Relaxed structures: ZrSeTe

In ZrSeTe, a fraction x of the Zr atoms was replaced by Hf. Every composition used one cell of 9 atoms with 3 of these sites, and the atoms and the lattice relaxed.

ZrSeTe (P3m1), relaxed in rVV10 (our DFT code):
{"group": "P3m1", "cell": {"a": 3.913, "c": 6.506}, "sites": [["Se", "1b", "1/3", "2/3", 0.7678], ["Te", "1c", "2/3", "1/3", 0.2903], ["Zr", "1a", 0, 0, 0.9989]]}

ZrSeTe (P3m1), relaxed in LDA (VASP):
{"group": "P3m1", "cell": {"a": 3.77, "c": 6.281}, "sites": [["Se", "1c", "2/3", "1/3", 0.7588], ["Te", "1b", "1/3", "2/3", 0.2991], ["Zr", "1a", 0, 0, 0.9991]]}

ZrSeTe (P3m1), relaxed in vdW-DF3-opt1 (Quantum ESPRESSO):
{"group": "P3m1", "cell": {"a": 3.829, "c": 6.42}, "sites": [["Se", "1b", "1/3", "2/3", 0.2352], ["Te", "1c", "2/3", "1/3", 0.7069], ["Zr", "1a", 0, 0, 0.0009]]}

HfZr2Se3Te3 (P31m), relaxed in rVV10 (our DFT code):
{"group": "P31m", "cell": {"a": 6.769, "c": 6.51}, "sites": [["Hf", "1a", 0, 0, 0.0007], ["Se", "3c", 0, 0.6704, 0.7688], ["Te", "3c", 0, 0.3323, 0.289], ["Zr", "2b", "1/3", "2/3", 0.9985]]}

HfZr2Se3Te3 (P31m), relaxed in LDA (VASP):
{"group": "P31m", "cell": {"a": 6.519, "c": 6.293}, "sites": [["Hf", "1a", 0, 0, 0], ["Se", "3c", 0, 0.6709, 0.2394], ["Te", "3c", 0, 0.3317, 0.7027], ["Zr", "2b", "1/3", "2/3", 0.0013]]}

HfZr2Se3Te3 (P31m), relaxed in vdW-DF3-opt1 (Quantum ESPRESSO):
{"group": "P31m", "cell": {"a": 6.62, "c": 6.427}, "sites": [["Hf", "1a", 0, 0, 0.9997], ["Se", "3c", 0, 0.3293, 0.2338], ["Te", "3c", 0, 0.6681, 0.7085], ["Zr", "2b", "1/3", "2/3", 0.0012]]}

Hf2ZrSe3Te3 (P31m), relaxed in rVV10 (our DFT code):
{"group": "P31m", "cell": {"a": 6.76, "c": 6.512}, "sites": [["Hf", "2b", "1/3", "2/3", 0.9996], ["Se", "3c", 0, 0.3372, 0.2303], ["Te", "3c", 0, 0.6658, 0.7122], ["Zr", "1a", 0, 0, 0.0021]]}

Hf2ZrSe3Te3 (P31m), relaxed in LDA (VASP):
{"group": "P31m", "cell": {"a": 6.508, "c": 6.302}, "sites": [["Hf", "2b", "1/3", "2/3", 0.9998], ["Se", "3c", 0, 0.6624, 0.7623], ["Te", "3c", 0, 0.3348, 0.2955], ["Zr", "1a", 0, 0, 0.9983]]}

HfSeTe (P3m1), relaxed in LDA (VASP):
{"group": "P3m1", "cell": {"a": 3.751, "c": 6.31}, "sites": [["Hf", "1a", 0, 0, 0.9995], ["Se", "1b", "1/3", "2/3", 0.7637], ["Te", "1c", "2/3", "1/3", 0.2937]]}

HfSeTe (P3m1), relaxed in vdW-DF3-opt1 (Quantum ESPRESSO):
{"group": "P3m1", "cell": {"a": 3.807, "c": 6.441}, "sites": [["Hf", "1a", 0, 0, 0], ["Se", "1c", "2/3", "1/3", 0.7685], ["Te", "1b", "1/3", "2/3", 0.2886]]}
